Relaxed structures: amorphous Co85P10Fe5

A learned potential made each cell by melting and quenching, and DFT then relaxed it at 0 K.

A cell of the glass, with its volume free (Co84Fe5P10), relaxed in r2SCAN:
99
Lattice="10.2863 0 0 0 10.2863 0 0 0 10.2863" pbc="T T T"
Co 7.986 3.505 0.046
Co 0.02 4.229 0.043
Co 2.089 8.208 0.134
Co 8.111 7.401 0.158
Co 6.152 9.139 0.454
Co 5.715 3.227 0.571
Co 1.086 2.226 0.916
Co 3.541 2.485 0.892
P 8.639 5.407 0.87
Co 10.112 8.48 1.001
Co 7.147 1.175 1.246
Co 2.257 0.161 1.405
P 4.628 0.522 1.36
Co 2.207 4.37 1.543
Co 0.554 6.292 1.57
Co 3.3 6.473 1.587
Co 6.072 7.138 1.775
Co 10.081 0.354 1.943
Co 4.073 8.663 1.897
Co 9.063 2.604 2.029
Co 7.975 8.94 1.999
Co 7.031 4.342 2.169
Co 1.654 8.169 2.466
Co 4.405 4.5 2.568
Co 5.189 2.17 2.699
Co 0.25 4.242 2.743
Co 8.496 6.536 2.709
Co 2.323 2.19 2.935
Co 6.006 9.883 2.926
P 7.293 2.313 3.336
Co 9.758 8.616 3.497
Co 2.216 6.006 3.629
Co 4.599 6.822 3.607
Co 3.75 0.307 3.658
Co 8.278 0.343 3.685
P 6.608 5.849 3.682
Co 1.387 10.161 3.701
Co 0.001 1.977 3.918
Co 8.52 4.146 4.087
P 3.151 8.449 4.058
Co 7.266 8.228 4.176
Co 10.257 6.066 4.272
Co 6.015 3.783 4.464
Co 1.523 3.767 4.619
Co 3.897 2.645 4.67
Fe 5.823 1.13 4.891
Co 3.714 4.878 5.044
Co 5.191 8.802 5.098
Co 1.148 8.006 5.164
Co 2.046 1.417 5.26
Co 8.135 6.261 5.349
Co 10.036 0.098 5.493
Fe 8.248 2.131 5.574
Co 5.678 6.087 5.664
P 9.048 8.357 5.68
Co 3.47 7.086 5.843
Co 1.624 5.627 6.042
Co 2.967 9.556 6.035
Co 7.517 9.972 6.007
Co 9.641 4.532 6.13
Co 0.194 2.428 6.302
Co 7.269 4.321 6.459
Co 4.993 3.749 6.623
Co 6.888 7.765 6.793
P 5.289 10.141 6.797
Co 3.91 1.525 6.873
Co 2.373 3.359 6.93
Co 9.99 6.743 6.876
Co 6.487 1.776 7.221
Co 1.465 0.73 7.34
Co 0.457 8.955 7.418
Co 4.562 8.239 7.668
Co 9.072 0.656 7.767
Co 3.375 5.314 7.849
Fe 2.022 7.222 7.818
Co 8.748 3.166 7.98
Co 5.616 5.802 7.97
Co 0.642 4.874 8.106
Co 8.659 8.396 8.23
P 2.606 9.353 8.289
Co 8.373 5.594 8.383
Co 6.697 9.795 8.4
Co 6.436 3.75 8.636
Fe 0.586 2.399 8.668
Co 4.251 3.03 8.673
P 6.474 7.606 9.011
P 7.427 1.535 9.224
Fe 2.713 1.246 9.33
Co 10.284 7.037 9.323
Co 2.261 3.694 9.505
Co 5.313 1.213 9.608
Co 0.568 10.084 9.646
Co 2.015 5.945 9.903
Co 3.962 9.548 9.913
Co 4.486 7.199 9.95
Co 8.476 9.826 10.114
Co 9.374 1.631 10.215
Co 4.183 4.873 10.275
Co 6.479 5.555 10.254

A cell of the glass, with its volume free (Co86Fe5P10), relaxed in r2SCAN:
101
Lattice="10.3509 0 0 0 10.3509 0 0 0 10.3509" pbc="T T T"
Co 0.179 4.615 0.229
Co 0.786 6.939 0.179
Co 9.135 8.938 0.278
Co 6.592 2.701 0.428
Co 7.887 5.068 0.375
Co 2.642 5.341 0.381
Co 0.391 2.237 0.62
Co 4.499 7.329 0.676
Co 2.52 9.067 0.651
Co 8.657 1.115 0.798
Co 4.173 3.351 0.843
Co 6.609 10.343 0.789
Co 0.49 0.043 1.422
Co 2.753 1.233 1.527
Fe 8.65 7.009 1.647
Co 4.426 9.774 1.68
Co 8.943 3.479 1.809
Co 1.897 3.594 1.813
Co 6.335 6.269 1.808
P 6.692 8.465 1.887
Co 5.197 1.63 2.054
Co 2.479 7.081 2.073
Co 0.387 8.23 2.068
Co 4.102 5.41 2.197
Co 6.246 3.975 2.256
Co 0.208 5.572 2.412
Co 7.413 1.763 2.677
Co 8.589 9.579 2.725
Co 9.709 1.468 3.004
Co 4.783 7.851 3.018
Co 2.523 9.297 3.213
Co 3.905 3.315 3.279
Co 8.11 5.17 3.257
P 1.613 1.294 3.433
Co 6.16 10.04 3.379
Co 2.177 5.01 3.668
Co 0.226 3.546 3.76
Co 9.273 7.346 3.847
Co 3.927 0.993 3.908
Co 5.621 5.575 3.918
Co 7.01 7.577 3.946
Co 1.196 7.134 4.032
Fe 0.341 9.589 4.169
Co 6.032 2.884 4.35
Co 3.481 6.804 4.509
Co 7.937 0.917 4.826
Co 8.545 3.135 4.906
Co 2.206 2.858 4.998
Co 4.28 9.152 4.968
Co 9.571 5.379 5.118
P 5.711 0.812 5.311
Co 0.08 1.466 5.314
Co 4.027 4.626 5.301
Co 8.747 9.159 5.328
Co 7.006 4.838 5.51
Co 2.287 0.372 5.552
Co 6.482 9.108 5.653
Fe 2.203 8.346 5.836
Co 1.543 5.61 5.895
Co 5.474 6.864 5.971
Co 10.25 7.555 5.958
Co 4.268 2.269 6.124
Co 7.926 6.944 6.148
Co 0.356 3.7 6.438
Co 6.713 2.405 6.716
Fe 0.286 9.849 6.93
Co 7.813 0.068 7.129
Co 3.356 6.321 7.067
Co 9.146 1.933 7.175
Co 2.809 3.778 7.169
Co 8.422 4.144 7.179
Co 5.413 4.735 7.247
P 4.338 8.445 7.202
Co 5.223 0.272 7.459
Co 1.331 1.642 7.472
Co 9.795 5.927 7.589
Co 1.187 7.512 7.808
Co 6.544 8.329 7.776
Co 2.664 9.692 7.903
P 3.421 1.442 8.042
Co 8.988 8.314 8.036
Co 7.361 6.044 8.39
Co 1.482 5.222 8.516
P 0.363 3.263 8.64
Co 4.941 2.925 8.688
Co 5.076 6.801 8.662
P 6.965 3.825 8.808
Co 7.02 1.397 8.949
P 3.708 4.932 8.871
Co 9.612 0.532 9.032
P 7.517 9.667 9.228
Co 2.835 7.422 9.373
Co 0.757 9.071 9.405
Co 4.767 9.145 9.531
Co 8.833 2.947 9.595
Co 2.455 3.017 9.585
Fe 1.777 0.735 9.72
P 9.092 6.69 9.665
Co 4.476 1.081 10.136
Co 5.499 5.084 10.235
Co 6.881 7.715 10.165

A cell of the glass, with its volume free (Co84Fe5P10), relaxed in r2SCAN:
99
Lattice="10.286 0 0 0 10.286 0 0 0 10.286" pbc="T T T"
Fe 6.008 6.032 0.373
Co 8.629 6.211 0.353
Co 2.752 8.649 0.426
Co 0.596 5.415 0.757
Co 3.508 5.783 0.813
Co 5.141 3.89 0.879
Co 1.319 2.059 0.957
Co 9.424 3.376 0.965
Co 0.536 9.827 1.038
P 8.548 8.761 1.224
P 2.221 4.041 1.312
Co 8.584 0.904 1.405
Co 4.873 7.894 1.44
Co 4.669 10.269 1.394
Co 7.287 4.349 1.642
P 1.86 7.02 1.597
Co 6.377 1.785 1.829
Fe 3.819 2.24 1.768
Co 10.057 7.423 2.031
Co 2.5 0.268 2.275
Co 7.49 7.046 2.267
Co 6.738 9.56 2.388
Co 9.211 5.225 2.519
Co 5.46 5.64 2.73
Co 0.064 1.424 2.825
Co 0.721 3.789 2.913
Co 3.421 4.328 3.135
Co 1.622 8.59 3.095
Co 9.499 9.536 3.075
Co 3.449 6.864 3.237
Co 8.476 2.985 3.256
Co 5.695 3.366 3.394
Co 4.89 1.114 3.609
P 5.903 7.832 3.571
Co 4.036 9.152 3.598
Co 2.287 2.052 3.756
Co 7.591 0.928 3.896
Co 1.128 6.298 4.009
P 9.217 6.923 3.982
P 1.908 10.204 4.532
Co 8.035 8.723 4.626
Co 7.198 6.236 4.791
Co 0.072 2.502 4.912
P 7.196 4.033 4.853
Co 9.508 4.766 4.876
Co 9.752 0.332 5.139
Co 3.895 3.077 5.149
Co 1.697 4.151 5.068
P 3.252 5.64 5.077
Co 0.307 8.364 5.141
Co 5.788 9.681 5.084
Fe 5.021 7.067 5.42
Co 2.733 8.093 5.466
Co 5.993 2.075 5.619
Co 3.775 0.52 5.695
Co 7.626 0.337 6.142
Co 8.373 2.613 6.122
Co 1.961 2.015 6.219
Co 5.394 4.628 6.218
Fe 9.125 6.858 6.289
Co 1.284 6.174 6.542
Co 6.944 8.129 6.556
Co 1.392 9.942 6.652
Co 0.235 3.894 6.965
Fe 7.891 4.906 6.981
Co 4.592 8.63 7.115
Co 3.693 6.253 7.221
Co 9.232 9.295 7.164
Co 10.042 1.364 7.284
Co 5.661 0.489 7.485
Co 4.194 2.424 7.463
Co 2.562 4.112 7.471
Co 6.121 6.356 7.831
P 0.347 7.768 7.824
Co 6.47 2.982 7.878
Co 3.307 0.226 7.983
Co 2.485 8.112 8.155
Co 7.937 1.123 8.318
P 7.071 9.277 8.388
Co 1.713 1.867 8.477
Co 8.964 3.243 8.504
Co 8.292 7.267 8.502
Co 9.947 5.601 8.591
Co 4.794 4.623 8.798
Co 0.985 9.891 8.973
Co 2.162 5.855 9.067
Co 7.44 4.8 9.319
Co 4.41 7.174 9.305
Co 0.788 3.732 9.432
Co 4.723 9.443 9.493
Co 8.969 9.523 9.597
Co 5.023 1.808 9.691
Co 9.85 1.461 9.756
Co 3.147 3.262 9.758
Co 0.502 7.654 9.992
Co 2.844 0.685 10.233
Co 7.395 2.611 10.207
Co 6.703 0.291 10.264
Co 6.802 8.175 10.284

A cell of the glass, with its volume free (Co86Fe5P10), relaxed in r2SCAN:
101
Lattice="10.3583 0 0 0 10.3583 0 0 0 10.3583" pbc="T T T"
P 3.466 1.798 0.002
Co 1.572 0.005 0.057
Fe 1.197 2.721 0.143
P 6.612 6.915 0.107
Co 7.683 4.787 0.421
Fe 4.029 9.918 0.418
Fe 9.973 9.128 0.492
Co 7.975 0.077 0.685
Co 2.474 8.17 0.699
Fe 7.996 2.369 0.91
Co 5.684 3.575 1.035
Co 0.442 6.949 1.22
Co 1.68 4.965 1.354
Co 10.25 1.231 1.532
Co 9.779 3.885 1.47
Co 3.995 5.818 1.47
Co 5.188 8.011 1.512
P 6.045 10.041 1.626
Co 7.775 8.114 1.66
Co 3.309 3.315 1.911
Co 2.402 1.087 1.984
Co 8.885 5.953 2.075
Co 6.338 5.82 2.162
Co 4.687 1.392 2.329
Co 1.072 9.391 2.32
Co 3.398 9.196 2.639
P 9.096 9.98 2.563
Co 1.118 3.119 2.787
Co 7.528 3.92 2.827
Co 2.301 7.108 2.755
Co 7.118 1.099 3.001
Co 9.859 7.872 3.242
Co 5.156 3.607 3.333
Co 9.179 2.301 3.395
Co 0.501 5.42 3.458
Co 4.837 6.944 3.533
Co 3.114 4.949 3.703
Co 0.937 0.985 3.78
Co 5.42 9.587 3.772
Co 7.544 8.92 3.912
Co 7.839 6.659 4.006
Co 2.898 2.561 4.26
Co 3.177 0.262 4.407
Co 5.244 1.55 4.593
Co 8.927 4.559 4.662
Co 6.118 5.229 4.683
Co 1.335 8.955 4.672
Co 9.461 10.176 4.718
P 1.927 6.745 4.798
Co 7.033 2.994 5.035
Co 3.621 8.292 5.014
Co 0.561 3.19 5.075
Co 7.19 0.438 5.354
Co 10.047 6.727 5.389
Co 6.045 7.583 5.547
P 9.133 1.969 5.555
Co 4.446 3.679 5.73
Co 4.159 6.05 5.72
Co 1.093 0.82 6.115
Co 1.864 5.066 6.102
Co 5.178 9.827 6.13
Co 8.151 8.425 6.193
Co 7.838 5.883 6.284
Co 3.779 1.434 6.395
P 10.27 8.92 6.378
Co 2.206 2.914 6.636
Co 2.807 9.744 6.706
Co 1.706 7.648 6.831
Co 6.039 1.887 6.992
Co 8.956 0.413 7.116
Co 9.97 4.632 7.073
Co 8.136 3.096 7.185
Co 5.991 4.636 7.175
Co 4.456 7.83 7.351
P 6.801 9.526 7.584
Co 0.145 2.352 7.701
Co 9.48 6.998 7.715
Co 3.707 5.372 7.892
P 1.168 5.949 8.021
Co 6.845 7.249 8.169
Co 0.669 9.89 8.183
Co 4.345 2.903 8.308
Fe 4.689 0.194 8.397
Co 2.328 1.301 8.478
Co 8.025 5.187 8.517
Co 1.829 3.945 8.594
Co 7.413 0.964 8.792
Co 2.812 8.901 8.831
Co 8.664 9.086 8.884
Co 6.675 3.177 9.11
Co 0.673 7.792 9.288
P 9.099 3.24 9.357
Co 5.551 5.229 9.47
Co 9.776 1.014 9.553
Co 4.45 7.386 9.647
Co 10.276 5.134 9.776
Co 2.418 6.155 9.843
Co 6.317 9.171 9.804
Co 3.576 4.105 10.146
Co 8.783 6.979 10.056
Co 5.703 1.361 10.354
